Relaxed structures from a DFT study of these cases:
- a 2-atom Mo cluster on θ-TaN(0001), with a full layer of NH in the places of the next N
- a single Mo adatom on θ-TaN(0001), with a full layer of NH in the places of the next N
- a 3-atom Mo cluster on θ-TaN(0001), with a full layer of NH in the places of the next N
- a 4-atom Mo cluster on θ-TaN(0001), with a full layer of NH in the places of the next N
- a 5-atom Mo cluster on θ-TaN(0001), with a full layer of NH in the places of the next N
- a 6-atom Mo cluster on θ-TaN(0001), with a full layer of NH in the places of the next N

They can include metastable forms and reference structures, such as a clean host or a free molecule. Learned potentials proposed many of the starting structures, and made any amorphous part.

A slab (H12Mo3N48Ta48), relaxed in PBEsol with the first 36 atoms held:
111
Lattice="10.1499 0 0 -5.0749 8.79 0 0 0 29.4" pbc="T T F"
Ta 0 0 2
Ta 5.075 0 2
Ta 2.537 1.465 2
Ta 7.612 1.465 2
Ta 0 2.93 2
Ta 5.075 2.93 2
Ta -2.538 4.395 2
Ta 2.537 4.395 2
Ta 0 5.86 2
Ta 5.075 5.86 2
Ta -2.538 7.325 2
Ta 2.537 7.325 2
N 3.383 0 3.44
N 8.458 0 3.44
N 0.846 1.465 3.44
N 5.921 1.465 3.44
N -1.692 2.93 3.44
N 3.383 2.93 3.44
N 0.846 4.395 3.44
N 5.921 4.395 3.44
N -1.692 5.86 3.44
N 3.383 5.86 3.44
N -4.229 7.325 3.44
N 0.846 7.325 3.44
Ta 0 0 4.88
Ta 5.075 0 4.88
Ta 2.537 1.465 4.88
Ta 7.612 1.465 4.88
Ta 0 2.93 4.88
Ta 5.075 2.93 4.88
Ta -2.538 4.395 4.88
Ta 2.537 4.395 4.88
Ta 0 5.86 4.88
Ta 5.075 5.86 4.88
Ta -2.538 7.325 4.88
Ta 2.537 7.325 4.88
N 3.383 -0.001 6.31
N 8.46 0 6.312
N 0.846 1.464 6.311
N 5.922 1.466 6.311
N -1.692 2.93 6.31
N 3.384 2.929 6.311
N 0.845 4.396 6.309
N 5.92 4.394 6.312
N -1.693 5.86 6.31
N 3.383 5.861 6.309
N -4.23 7.325 6.311
N 0.846 7.325 6.31
Ta 5.076 0.004 7.753
Ta 2.539 1.463 7.75
Ta 7.615 1.466 7.759
Ta 0.001 2.929 7.755
Ta 5.077 2.927 7.761
Ta 2.536 4.394 7.753
Ta 7.611 4.394 7.758
Ta -0.003 5.864 7.757
Ta 5.073 5.859 7.757
Ta -2.541 7.327 7.755
Ta 2.538 7.326 7.757
Ta -5.074 8.788 7.762
N 3.384 0.002 9.136
N 8.474 0.004 9.175
N 0.85 1.46 9.168
N 5.927 1.469 9.165
N -1.681 2.932 9.166
N 3.387 2.926 9.164
N 0.842 4.397 9.163
N 5.911 4.383 9.173
N -1.704 5.868 9.166
N 3.375 5.852 9.162
N 0.845 7.336 9.164
N 5.913 7.321 9.168
Ta 2.541 1.48 10.606
Ta 7.627 1.468 10.619
Ta -0.008 2.939 10.608
Ta 5.093 2.951 10.643
Ta 2.531 4.414 10.605
Ta 7.611 4.395 10.623
Ta 5.061 5.845 10.612
Ta -0.004 5.861 10.613
Ta -2.552 7.297 10.626
Ta 2.539 7.329 10.622
Ta 0.029 8.78 10.615
Ta 5.051 8.782 10.647
N 0.853 7.301 11.85
N -1.647 8.74 11.821
N -1.688 2.934 11.858
N 0.847 4.393 11.856
N 5.931 4.416 11.868
N -1.681 5.842 11.854
N 3.376 5.863 11.856
N 3.363 8.788 11.87
N 0.847 1.452 11.959
N 5.925 1.46 11.982
N 3.382 2.949 11.96
N 5.927 7.308 11.958
H 0.584 2.149 12.686
H 2.893 3.543 12.668
H 5.607 6.727 12.749
H 6.608 1.44 12.761
H -1.675 2.988 12.878
H 5.933 4.378 12.888
H 0.784 4.503 12.87
H -1.687 5.9 12.875
H 3.33 5.873 12.876
H 0.804 7.339 12.87
H 3.412 8.763 12.89
Mo 4.064 1.377 13.038
Mo 1.865 0.067 13.127
H -3.757 8.445 14.804
Mo 2.964 0.814 14.958

A slab (H12Mo3N48Ta48, net moment 2.7 μB), relaxed in PBEsol with the first 36 atoms held:
111
Lattice="10.1499 0 0 -5.0749 8.79 0 0 0 29.4" pbc="T T F"
Ta 0 0 2
Ta 5.075 0 2
Ta 2.537 1.465 2
Ta 7.612 1.465 2
Ta 0 2.93 2
Ta 5.075 2.93 2
Ta -2.538 4.395 2
Ta 2.537 4.395 2
Ta 0 5.86 2
Ta 5.075 5.86 2
Ta -2.538 7.325 2
Ta 2.537 7.325 2
N 3.383 0 3.44
N 8.458 0 3.44
N 0.846 1.465 3.44
N 5.921 1.465 3.44
N -1.692 2.93 3.44
N 3.383 2.93 3.44
N 0.846 4.395 3.44
N 5.921 4.395 3.44
N -1.692 5.86 3.44
N 3.383 5.86 3.44
N -4.229 7.325 3.44
N 0.846 7.325 3.44
Ta 0 0 4.88
Ta 5.075 0 4.88
Ta 2.537 1.465 4.88
Ta 7.612 1.465 4.88
Ta 0 2.93 4.88
Ta 5.075 2.93 4.88
Ta -2.538 4.395 4.88
Ta 2.537 4.395 4.88
Ta 0 5.86 4.88
Ta 5.075 5.86 4.88
Ta -2.538 7.325 4.88
Ta 2.537 7.325 4.88
N 3.382 0.001 6.311
N 0.846 1.464 6.31
N 5.922 1.465 6.309
N -1.692 2.929 6.31
N 3.382 2.93 6.311
N 0.847 4.394 6.309
N 5.922 4.395 6.309
N -1.693 5.86 6.309
N 3.382 5.86 6.312
N -4.229 7.325 6.309
N 0.847 7.327 6.31
N 3.382 8.789 6.311
Ta 0.003 5.86 7.749
Ta 5.073 0.005 7.757
Ta 2.535 1.466 7.762
Ta 7.614 1.463 7.757
Ta 0.002 2.928 7.754
Ta 5.075 2.932 7.752
Ta -2.531 4.396 7.756
Ta 2.537 4.393 7.76
Ta 5.073 5.859 7.756
Ta -2.539 7.328 7.757
Ta 2.536 7.321 7.763
Ta 5.073 8.787 7.758
N 3.372 0.011 9.167
N 0.842 1.46 9.167
N 5.925 1.475 9.157
N -1.675 2.927 9.168
N 3.376 2.942 9.173
N 0.854 4.39 9.167
N 5.929 4.399 9.162
N 3.376 5.843 9.181
N -1.682 5.868 9.156
N 0.843 7.329 9.161
N 5.913 7.319 9.163
N 3.38 8.776 9.172
Ta 5.064 0.016 10.615
Ta 2.534 1.454 10.639
Ta 7.617 1.466 10.618
Ta -0.005 2.91 10.618
Ta 5.102 2.946 10.595
Ta -2.524 4.4 10.62
Ta 2.556 4.383 10.639
Ta -0.003 5.901 10.589
Ta 5.081 5.857 10.608
Ta -2.537 7.328 10.62
Ta 2.534 7.323 10.644
Ta 5.058 8.775 10.619
N 5.93 4.401 11.849
N 8.449 0.012 11.867
N 5.922 1.467 11.864
N 8.447 2.934 11.883
N -1.69 5.855 11.87
N -4.225 7.322 11.868
N 0.832 7.346 11.868
N -1.687 8.776 11.86
N 0.876 1.496 11.994
N 3.378 2.859 11.997
N 0.782 4.384 11.953
N 3.335 5.866 11.977
H 4.299 2.478 12.406
H -0.039 4.982 12.383
H 0.616 0.693 12.617
H 4.147 5.888 12.637
H 6.022 1.42 12.88
H 8.272 2.936 12.899
H 5.922 4.374 12.873
H -1.737 5.9 12.892
H -4.179 7.271 12.889
H 0.709 7.451 12.882
H -1.703 8.788 12.882
H 3.344 8.78 12.889
Mo 0.604 3.002 13.492
Mo 2.062 5.157 13.541
Mo 2.855 3.213 13.994

A slab (H12Mo3N48Ta48, net moment 7.2 μB), relaxed in r2SCAN+rVV10 with the first 36 atoms held:
111
Lattice="10.1499 0 0 -5.0749 8.79 0 0 0 29.4" pbc="T T F"
Ta 0 0 2
Ta 5.075 0 2
Ta 2.537 1.465 2
Ta 7.612 1.465 2
Ta 0 2.93 2
Ta 5.075 2.93 2
Ta -2.538 4.395 2
Ta 2.537 4.395 2
Ta 0 5.86 2
Ta 5.075 5.86 2
Ta -2.538 7.325 2
Ta 2.537 7.325 2
N 3.383 0 3.44
N 8.458 0 3.44
N 0.846 1.465 3.44
N 5.921 1.465 3.44
N -1.692 2.93 3.44
N 3.383 2.93 3.44
N 0.846 4.395 3.44
N 5.921 4.395 3.44
N -1.692 5.86 3.44
N 3.383 5.86 3.44
N -4.229 7.325 3.44
N 0.846 7.325 3.44
Ta 0 0 4.88
Ta 5.075 0 4.88
Ta 2.537 1.465 4.88
Ta 7.612 1.465 4.88
Ta 0 2.93 4.88
Ta 5.075 2.93 4.88
Ta -2.538 4.395 4.88
Ta 2.537 4.395 4.88
Ta 0 5.86 4.88
Ta 5.075 5.86 4.88
Ta -2.538 7.325 4.88
Ta 2.537 7.325 4.88
N 3.382 0.001 6.317
N 0.846 1.464 6.316
N 5.921 1.465 6.314
N -1.692 2.929 6.316
N 3.382 2.931 6.316
N 0.847 4.394 6.314
N 5.922 4.396 6.314
N -1.692 5.861 6.314
N 3.382 5.86 6.317
N -4.229 7.326 6.314
N 0.847 7.327 6.316
N 3.382 8.789 6.317
Ta 5.073 0.005 7.769
Ta 2.535 1.467 7.774
Ta 7.614 1.464 7.769
Ta 0.002 2.928 7.767
Ta 5.076 2.933 7.765
Ta -2.531 4.396 7.767
Ta 2.536 4.394 7.773
Ta 0.003 5.86 7.762
Ta 5.073 5.859 7.766
Ta -2.538 7.329 7.769
Ta 2.536 7.322 7.774
Ta 5.073 8.788 7.769
N 3.373 0.015 9.183
N 0.843 1.463 9.184
N 5.923 1.475 9.174
N -1.674 2.928 9.185
N 3.376 2.943 9.193
N 0.852 4.389 9.187
N 5.926 4.4 9.178
N 3.375 5.845 9.196
N -1.681 5.868 9.172
N 0.843 7.327 9.181
N 5.913 7.321 9.179
N 3.381 8.776 9.187
Ta 5.066 0.014 10.639
Ta 7.615 1.465 10.641
Ta -0.009 2.909 10.646
Ta 5.1 2.946 10.623
Ta -2.527 4.402 10.641
Ta -0.002 5.897 10.616
Ta 5.08 5.86 10.629
Ta -2.536 7.331 10.641
Ta 5.058 8.777 10.639
Ta 2.539 1.459 10.666
Ta 2.551 4.385 10.662
Ta 2.535 7.325 10.669
N 8.451 0.016 11.893
N 5.923 1.465 11.89
N 8.434 2.936 11.903
N 5.929 4.404 11.876
N -1.694 5.857 11.892
N -4.222 7.323 11.891
N 0.834 7.339 11.901
N -1.686 8.775 11.888
N 0.878 1.495 12.031
N 0.794 4.362 12.019
N 3.34 5.872 12.018
N 3.376 2.872 12.051
H 4.274 2.489 12.445
H -0.017 4.937 12.41
H 0.682 0.688 12.647
H 4.154 5.908 12.655
H 6.026 1.424 12.898
H 8.272 2.947 12.909
H 5.95 4.396 12.89
H -1.752 5.925 12.903
H -4.182 7.268 12.903
H 0.701 7.479 12.899
H -1.702 8.781 12.901
H 3.352 8.785 12.906
Mo 0.681 2.947 13.587
Mo 2.089 5.21 13.598
Mo 2.906 3.265 14.086

A slab (H12Mo3N48Ta48, net moment 2.8 μB), relaxed in RPBE with the first 36 atoms held:
111
Lattice="10.1499 0 0 -5.0749 8.79 0 0 0 29.4" pbc="T T F"
Ta 0 0 2
Ta 5.075 0 2
Ta 2.537 1.465 2
Ta 7.612 1.465 2
Ta 0 2.93 2
Ta 5.075 2.93 2
Ta -2.538 4.395 2
Ta 2.537 4.395 2
Ta 0 5.86 2
Ta 5.075 5.86 2
Ta -2.538 7.325 2
Ta 2.537 7.325 2
N 3.383 0 3.44
N 8.458 0 3.44
N 0.846 1.465 3.44
N 5.921 1.465 3.44
N -1.692 2.93 3.44
N 3.383 2.93 3.44
N 0.846 4.395 3.44
N 5.921 4.395 3.44
N -1.692 5.86 3.44
N 3.383 5.86 3.44
N -4.229 7.325 3.44
N 0.846 7.325 3.44
Ta 0 0 4.88
Ta 5.075 0 4.88
Ta 2.537 1.465 4.88
Ta 7.612 1.465 4.88
Ta 0 2.93 4.88
Ta 5.075 2.93 4.88
Ta -2.538 4.395 4.88
Ta 2.537 4.395 4.88
Ta 0 5.86 4.88
Ta 5.075 5.86 4.88
Ta -2.538 7.325 4.88
Ta 2.537 7.325 4.88
N 3.382 0.002 6.338
N 0.846 1.464 6.338
N 5.921 1.465 6.335
N -1.691 2.929 6.338
N 3.382 2.931 6.339
N 0.847 4.394 6.337
N 5.921 4.396 6.336
N -1.692 5.86 6.336
N 3.382 5.859 6.34
N -4.23 7.325 6.336
N 0.847 7.326 6.337
N 3.382 8.789 6.338
Ta 5.073 0.004 7.811
Ta 2.535 1.467 7.819
Ta 7.614 1.463 7.812
Ta 0.002 2.928 7.813
Ta 5.075 2.932 7.807
Ta -2.532 4.396 7.81
Ta 2.536 4.393 7.819
Ta 0.002 5.859 7.806
Ta 5.072 5.859 7.811
Ta -2.539 7.329 7.812
Ta 2.536 7.321 7.818
Ta 5.073 8.788 7.814
N 3.372 0.014 9.247
N 5.924 1.475 9.236
N 5.927 4.4 9.242
N -1.682 5.868 9.236
N 0.842 7.326 9.243
N 5.912 7.321 9.244
N 0.843 1.463 9.252
N -1.674 2.929 9.251
N 3.376 2.942 9.255
N 0.852 4.388 9.253
N 3.376 5.844 9.263
N 3.38 8.776 9.253
Ta 5.065 0.015 10.72
Ta 7.617 1.465 10.726
Ta -0.007 2.913 10.738
Ta 5.099 2.944 10.704
Ta -2.525 4.401 10.727
Ta -0.004 5.893 10.7
Ta 5.079 5.857 10.718
Ta -2.54 7.331 10.724
Ta 5.057 8.779 10.728
Ta 2.539 1.46 10.759
Ta 2.56 4.387 10.761
Ta 2.532 7.321 10.758
N 8.448 0.011 12.002
N 5.924 1.464 11.993
N 8.438 2.934 12.019
N 5.93 4.402 11.983
N -1.694 5.862 11.997
N -4.226 7.322 12.003
N 0.827 7.346 11.997
N -1.685 8.772 11.993
N 0.804 4.363 12.143
N 0.887 1.502 12.154
N 3.365 2.871 12.162
N 3.32 5.871 12.153
H 0.026 4.987 12.54
H 4.313 2.588 12.551
H 0.664 0.695 12.765
H 4.138 5.94 12.784
H 6.008 1.419 13.008
H 8.251 2.948 13.027
H 5.94 4.391 13.002
H -1.753 5.921 13.014
H -4.174 7.27 13.02
H 0.721 7.445 13.007
H -1.687 8.768 13.011
H 3.344 8.78 13.02
Mo 0.608 2.987 13.724
Mo 2.114 5.107 13.824
Mo 2.916 3.174 14.25

A slab (H12Mo3N48Ta48, net moment 4.3 μB), relaxed in r2SCAN+rVV10 with the first 36 atoms held:
111
Lattice="10.1499 0 0 -5.0749 8.79 0 0 0 29.4" pbc="T T F"
Ta 0 0 2
Ta 5.075 0 2
Ta 2.537 1.465 2
Ta 7.612 1.465 2
Ta 0 2.93 2
Ta 5.075 2.93 2
Ta -2.538 4.395 2
Ta 2.537 4.395 2
Ta 0 5.86 2
Ta 5.075 5.86 2
Ta -2.538 7.325 2
Ta 2.537 7.325 2
N 3.383 0 3.44
N 8.458 0 3.44
N 0.846 1.465 3.44
N 5.921 1.465 3.44
N -1.692 2.93 3.44
N 3.383 2.93 3.44
N 0.846 4.395 3.44
N 5.921 4.395 3.44
N -1.692 5.86 3.44
N 3.383 5.86 3.44
N -4.229 7.325 3.44
N 0.846 7.325 3.44
Ta 0 0 4.88
Ta 5.075 0 4.88
Ta 2.537 1.465 4.88
Ta 7.612 1.465 4.88
Ta 0 2.93 4.88
Ta 5.075 2.93 4.88
Ta -2.538 4.395 4.88
Ta 2.537 4.395 4.88
Ta 0 5.86 4.88
Ta 5.075 5.86 4.88
Ta -2.538 7.325 4.88
Ta 2.537 7.325 4.88
N 3.383 0.001 6.316
N 0.845 1.469 6.32
N 5.92 1.463 6.312
N -1.687 2.93 6.317
N 3.379 2.931 6.318
N 0.846 4.395 6.324
N 5.921 4.395 6.311
N -1.687 5.86 6.317
N 3.38 5.859 6.318
N -4.23 7.327 6.312
N 0.845 7.321 6.32
N 3.382 8.789 6.316
Ta -0.001 0.002 7.766
Ta 2.534 1.467 7.772
Ta 7.613 1.464 7.762
Ta 0.004 2.933 7.785
Ta 5.074 2.929 7.756
Ta -2.532 4.395 7.763
Ta 2.531 4.395 7.777
Ta 0.004 5.857 7.784
Ta 5.074 5.861 7.756
Ta -2.537 7.326 7.762
Ta 2.534 7.323 7.772
Ta -0.001 8.788 7.767
N 3.377 0.016 9.182
N 0.841 1.471 9.194
N 5.914 1.467 9.164
N -1.682 2.926 9.181
N 3.378 2.928 9.178
N 0.852 4.395 9.224
N 5.932 4.395 9.163
N -1.681 5.864 9.182
N 3.378 5.862 9.179
N 0.841 7.319 9.194
N 5.914 7.322 9.164
N 3.377 8.773 9.182
Ta 5.06 0.003 10.632
Ta 7.598 1.453 10.623
Ta 5.104 2.93 10.607
Ta 7.603 4.395 10.63
Ta 5.103 5.859 10.607
Ta -2.552 7.337 10.623
Ta 5.06 8.787 10.632
Ta 2.54 1.441 10.664
Ta -0.046 2.925 10.689
Ta 2.655 4.395 10.66
Ta -0.046 5.864 10.689
Ta 2.539 7.348 10.664
N 8.461 0.018 11.883
N 5.918 1.462 11.87
N 8.384 2.894 11.873
N 5.925 4.395 11.86
N -1.766 5.896 11.874
N -4.232 7.328 11.87
N -1.689 8.772 11.883
N 0.823 1.444 12.023
N 3.442 2.894 11.997
N 3.442 5.897 11.997
N 0.824 7.345 12.024
N 0.289 4.396 12.339
H 4.169 2.833 12.718
H 4.167 5.96 12.721
H 0.57 0.846 12.812
H 0.568 7.946 12.811
H 8.437 0.016 12.895
H 5.975 1.493 12.882
H 8.352 2.818 12.882
H 5.973 4.395 12.871
H -1.798 5.972 12.883
H -4.175 7.297 12.882
H -1.713 8.773 12.895
Mo 1.729 3.102 13.023
H -0.528 4.396 12.957
Mo 1.729 5.689 13.021
Mo 2.114 4.39 14.904

A slab (H12Mo3N48Ta48, net moment 0.6 μB), relaxed in RPBE with the first 36 atoms held:
111
Lattice="10.1499 0 0 -5.0749 8.79 0 0 0 29.4" pbc="T T F"
Ta 0 0 2
Ta 5.075 0 2
Ta 2.537 1.465 2
Ta 7.612 1.465 2
Ta 0 2.93 2
Ta 5.075 2.93 2
Ta -2.538 4.395 2
Ta 2.537 4.395 2
Ta 0 5.86 2
Ta 5.075 5.86 2
Ta -2.538 7.325 2
Ta 2.537 7.325 2
N 3.383 0 3.44
N 8.458 0 3.44
N 0.846 1.465 3.44
N 5.921 1.465 3.44
N -1.692 2.93 3.44
N 3.383 2.93 3.44
N 0.846 4.395 3.44
N 5.921 4.395 3.44
N -1.692 5.86 3.44
N 3.383 5.86 3.44
N -4.229 7.325 3.44
N 0.846 7.325 3.44
Ta 0 0 4.88
Ta 5.075 0 4.88
Ta 2.537 1.465 4.88
Ta 7.612 1.465 4.88
Ta 0 2.93 4.88
Ta 5.075 2.93 4.88
Ta -2.538 4.395 4.88
Ta 2.537 4.395 4.88
Ta 0 5.86 4.88
Ta 5.075 5.86 4.88
Ta -2.538 7.325 4.88
Ta 2.537 7.325 4.88
N 3.382 0.002 6.338
N 0.844 1.468 6.341
N 5.92 1.463 6.333
N -1.687 2.93 6.339
N 3.379 2.931 6.34
N 0.846 4.395 6.344
N 5.922 4.395 6.333
N -1.687 5.86 6.339
N 3.38 5.859 6.34
N -4.23 7.327 6.333
N 0.844 7.322 6.341
N 3.382 8.788 6.338
Ta -0.002 0.002 7.81
Ta 2.533 1.467 7.816
Ta 7.614 1.464 7.806
Ta 0.004 2.933 7.828
Ta 5.073 2.929 7.799
Ta -2.531 4.395 7.806
Ta 2.53 4.395 7.82
Ta 0.004 5.857 7.828
Ta 5.073 5.861 7.799
Ta -2.536 7.326 7.806
Ta 2.533 7.323 7.816
Ta -0.002 8.788 7.81
N 3.377 0.017 9.248
N 5.913 1.468 9.228
N -1.681 2.926 9.248
N 3.377 2.93 9.244
N 5.931 4.395 9.228
N -1.681 5.864 9.248
N 3.377 5.86 9.244
N 5.913 7.322 9.228
N 3.377 8.773 9.249
N 0.841 1.471 9.261
N 0.851 4.395 9.284
N 0.841 7.319 9.261
Ta 5.059 0.002 10.717
Ta 7.598 1.453 10.706
Ta 5.102 2.93 10.691
Ta 2.646 4.395 10.749
Ta 7.602 4.395 10.713
Ta 5.102 5.86 10.691
Ta -2.552 7.337 10.706
Ta 5.059 8.788 10.717
Ta 2.537 1.446 10.755
Ta -0.04 2.932 10.787
Ta -0.04 5.859 10.787
Ta 2.538 7.344 10.755
N 8.46 0.017 11.99
N 5.918 1.462 11.978
N 8.38 2.892 11.981
N 5.926 4.395 11.965
N -1.77 5.898 11.981
N 5.918 7.328 11.978
N -1.69 8.773 11.99
N 0.826 1.446 12.144
N 3.434 2.9 12.116
N 3.434 5.89 12.116
N 0.826 7.344 12.144
N 0.275 4.395 12.483
H 4.186 2.838 12.818
H 4.186 5.952 12.818
H 0.562 0.824 12.918
H 0.562 7.964 12.92
H 8.436 0.021 13.008
H 5.978 1.494 12.995
H 8.343 2.818 12.995
H 5.982 4.395 12.981
H -1.807 5.972 12.995
H -4.172 7.295 12.995
H -1.714 8.769 13.008
H -0.546 4.395 13.104
Mo 1.727 3.1 13.171
Mo 1.727 5.69 13.171
Mo 2.138 4.396 15.077

A slab (H12Mo4N48Ta48, net moment 0.6 μB), relaxed in PBEsol with the first 36 atoms held:
112
Lattice="10.1499 0 0 -5.0749 8.79 0 0 0 29.4" pbc="T T F"
Ta 0 0 2
Ta 5.075 0 2
Ta 2.537 1.465 2
Ta 7.612 1.465 2
Ta 0 2.93 2
Ta 5.075 2.93 2
Ta -2.538 4.395 2
Ta 2.537 4.395 2
Ta 0 5.86 2
Ta 5.075 5.86 2
Ta -2.538 7.325 2
Ta 2.537 7.325 2
N 3.383 0 3.44
N 8.458 0 3.44
N 0.846 1.465 3.44
N 5.921 1.465 3.44
N -1.692 2.93 3.44
N 3.383 2.93 3.44
N 0.846 4.395 3.44
N 5.921 4.395 3.44
N -1.692 5.86 3.44
N 3.383 5.86 3.44
N -4.229 7.325 3.44
N 0.846 7.325 3.44
Ta 0 0 4.88
Ta 5.075 0 4.88
Ta 2.537 1.465 4.88
Ta 7.612 1.465 4.88
Ta 0 2.93 4.88
Ta 5.075 2.93 4.88
Ta -2.538 4.395 4.88
Ta 2.537 4.395 4.88
Ta 0 5.86 4.88
Ta 5.075 5.86 4.88
Ta -2.538 7.325 4.88
Ta 2.537 7.325 4.88
N 8.456 0.001 6.309
N 0.846 1.466 6.307
N 5.922 1.465 6.312
N 3.384 2.929 6.309
N 8.457 2.93 6.31
N 0.844 4.396 6.309
N 5.922 4.393 6.309
N -1.692 5.861 6.313
N 3.382 5.86 6.308
N -4.227 7.324 6.309
N 0.844 7.326 6.31
N -1.691 8.789 6.311
Ta 0 0.002 7.743
Ta 5.074 5.859 7.749
Ta 5.077 0.001 7.763
Ta 2.538 1.464 7.754
Ta 7.614 1.466 7.763
Ta -0.002 2.931 7.751
Ta 5.077 2.927 7.759
Ta -2.537 4.397 7.761
Ta 2.534 4.391 7.754
Ta -0.003 5.862 7.762
Ta -2.537 7.328 7.764
Ta 2.536 7.324 7.754
N 3.386 -0.001 9.177
N 0.847 1.474 9.153
N 5.937 1.463 9.175
N -1.692 2.931 9.173
N 3.382 2.919 9.164
N 0.836 4.388 9.165
N 5.92 4.4 9.161
N -1.699 5.876 9.179
N 3.378 5.856 9.159
N 0.854 7.325 9.171
N 5.919 7.326 9.159
N 3.384 8.786 9.161
Ta 5.087 0.01 10.625
Ta 2.566 1.475 10.623
Ta -0.005 2.946 10.616
Ta 5.085 2.929 10.625
Ta -2.533 4.41 10.622
Ta 2.535 4.389 10.605
Ta 5.066 5.839 10.594
Ta -0.003 5.867 10.63
Ta 2.53 7.318 10.618
Ta 5.054 8.761 10.568
Ta 7.617 1.454 10.651
Ta -2.547 7.324 10.658
N 0.877 1.469 11.903
N 5.918 1.474 11.87
N 8.457 2.922 11.933
N 3.392 2.955 11.867
N 0.857 4.402 11.891
N 5.923 4.396 11.858
N -1.684 5.857 11.871
N 3.382 5.86 11.863
N 0.844 7.329 11.873
N 3.36 0.014 11.963
N -4.243 7.371 11.986
N 8.535 0.083 12.064
H 0.378 0.583 12.36
H 5.234 6.659 12.444
H 3.097 7.994 12.543
H 7.959 2.986 12.841
H -1.234 8.509 12.834
H 5.898 1.464 12.892
H 3.403 3.071 12.89
H 5.893 4.403 12.88
H 1.069 4.578 12.887
H 3.346 5.762 12.883
H -1.687 5.862 12.894
H 0.848 7.298 12.895
Mo -0.052 2.537 13.491
Mo 1.998 0.991 13.609
Mo -4.015 7.904 14.004
Mo 9.254 0.606 14.074

A slab (H12Mo4N48Ta48), relaxed in PBEsol with the first 36 atoms held:
112
Lattice="10.1499 0 0 -5.0749 8.79 0 0 0 29.4" pbc="T T F"
Ta 0 0 2
Ta 5.075 0 2
Ta 2.537 1.465 2
Ta 7.612 1.465 2
Ta 0 2.93 2
Ta 5.075 2.93 2
Ta -2.538 4.395 2
Ta 2.537 4.395 2
Ta 0 5.86 2
Ta 5.075 5.86 2
Ta -2.538 7.325 2
Ta 2.537 7.325 2
N 3.383 0 3.44
N 8.458 0 3.44
N 0.846 1.465 3.44
N 5.921 1.465 3.44
N -1.692 2.93 3.44
N 3.383 2.93 3.44
N 0.846 4.395 3.44
N 5.921 4.395 3.44
N -1.692 5.86 3.44
N 3.383 5.86 3.44
N -4.229 7.325 3.44
N 0.846 7.325 3.44
Ta 0 0 4.88
Ta 5.075 0 4.88
Ta 2.537 1.465 4.88
Ta 7.612 1.465 4.88
Ta 0 2.93 4.88
Ta 5.075 2.93 4.88
Ta -2.538 4.395 4.88
Ta 2.537 4.395 4.88
Ta 0 5.86 4.88
Ta 5.075 5.86 4.88
Ta -2.538 7.325 4.88
Ta 2.537 7.325 4.88
N 3.386 0.001 6.309
N 8.458 0 6.314
N 0.844 1.468 6.311
N 5.921 1.465 6.317
N -1.692 2.93 6.317
N 3.387 2.93 6.31
N 0.843 4.394 6.31
N 5.923 4.392 6.315
N -1.693 5.857 6.31
N 3.384 5.861 6.309
N 0.844 7.328 6.312
N 5.919 7.324 6.309
Ta 2.538 4.394 7.745
Ta -2.537 7.324 7.745
Ta 0.001 0.002 7.753
Ta 5.075 0.004 7.763
Ta 2.537 1.468 7.75
Ta 7.612 1.466 7.76
Ta -0.004 2.932 7.763
Ta 5.078 2.927 7.768
Ta 7.613 4.391 7.768
Ta -0.002 5.862 7.75
Ta 5.077 5.856 7.755
Ta 2.535 7.325 7.753
N 3.389 0.009 9.159
N 0.845 1.473 9.166
N 5.926 1.465 9.18
N 3.395 2.928 9.161
N 8.455 2.926 9.18
N 0.835 4.394 9.159
N 5.924 4.389 9.188
N -1.696 5.849 9.161
N 3.386 5.873 9.158
N 0.839 7.33 9.166
N 5.908 7.329 9.158
N 3.388 8.781 9.151
Ta 7.64 1.417 10.61
Ta 2.527 1.48 10.597
Ta 2.543 4.408 10.58
Ta -0.007 5.877 10.597
Ta 5.08 5.85 10.612
Ta -2.552 7.327 10.58
Ta 2.531 7.303 10.617
Ta -5.053 8.784 10.617
Ta 5.034 0.009 10.66
Ta 5.062 2.924 10.668
Ta 0.012 2.97 10.66
Ta -2.526 4.404 10.668
N 3.331 2.972 11.839
N 0.905 4.45 11.834
N 3.387 5.843 11.841
N -1.702 5.926 11.839
N -4.217 7.313 11.841
N -1.77 8.766 11.834
N 0.884 1.47 11.966
N 5.932 4.375 11.984
N 0.822 7.295 11.966
N 3.506 8.577 12.049
N 5.341 1.442 12.333
N -1.382 3.421 12.333
H 1.475 1.376 12.809
H 5.649 4.866 12.848
H 0.608 6.735 12.809
H 4.462 1.477 12.872
H 3.309 3.074 12.857
H -0.973 4.198 12.872
H 0.997 4.402 12.851
H 3.334 5.844 12.863
H -1.779 5.996 12.856
H -4.191 7.36 12.863
H 3.828 8.02 12.924
H -1.774 8.663 12.851
Mo 6.772 0.154 13.015
Mo 9.168 1.536 13.015
Mo 6.927 2.652 12.988
Mo 7.748 1.229 14.859
